Computed properties of Ba2Ra4As3I3 (P-1)

This crystal was modelled from Ra2AsI (R-3m; itself a constructed crystal) by replacing 33.3% of the Ra by Ba in an ordered pattern.

The geometry is from HSE06 (our DFT code, 540 eV cutoff) under symmetry constraints. Single-point runs followed with r2SCAN+SOC (our DFT code). Values from r2SCAN (our DFT code) follow a separate relaxation.

Computing times, on virtual CPUs of a shared AMD EPYC server
Method | k-points | One run
HSE06 (our DFT code) | 2×2×2 | 1.7 min on 2 CPUs
r2SCAN (our DFT code) | 4×4×3 | 2.4 min on 2 CPUs
r2SCAN+SOC (our DFT code) | 4×4×3 | 2.7 min on 8 CPUs
N12-SX (VASP) | 2×2×2 | not given
One run is the wall time to compute the 12-atom cell from scratch, at fixed geometry with those k-points, plus any analysis of its bands, orbitals and charges, which differs between methods. Semilocal runs correct the energies, forces and stresses of HSE06 (our DFT code) for a coarse k-mesh, and a single run's time leaves them out.

The formation energy's elemental references include the I2 molecule. The HSE06 k-mesh is coarse, which can put its gap about 0.05 eV off.

data_Ba2Ra4As3I3
_symmetry_space_group_name_H-M 'P-1'
_symmetry_Int_Tables_number 2
_cell_length_a 8.537
_cell_length_b 8.537
_cell_length_c 8.978
_cell_angle_alpha 71.55
_cell_angle_beta 80.86
_cell_angle_gamma 60
loop_
_atom_site_label
_atom_site_fract_x
_atom_site_fract_y
_atom_site_fract_z
As1 0.1633 0.1735 0.0003
As2 0.5 0.5 0
I1 0.161 0.6606 0.5003
I2 0.5 0 0.5
Ra1 0.8334 0.0975 0.2054
Ba1 0.1673 0.4347 0.1967
Ra2 0.4985 0.766 0.2054

Ba has 3 As at 3.27 to 3.30 and 3 I at 3.79 to 3.84 Å; Ra has 3 As at 3.34 to 3.37 and 3 I at 3.79 to 3.85 Å.

At 0 K, HSE06 finds no imaginary vibration at the zone centre.

Property | HSE06 | r2SCAN | r2SCAN+SOC
Band gap (eV) | 1.92 | 1.54 | 1.48
Formation energy (eV/atom) | −1.616 | −1.734 | n/a
Volume per atom (Å³) | 44.80 | 44.89 | n/a

In HSE06 the gap is direct in this ordered cell.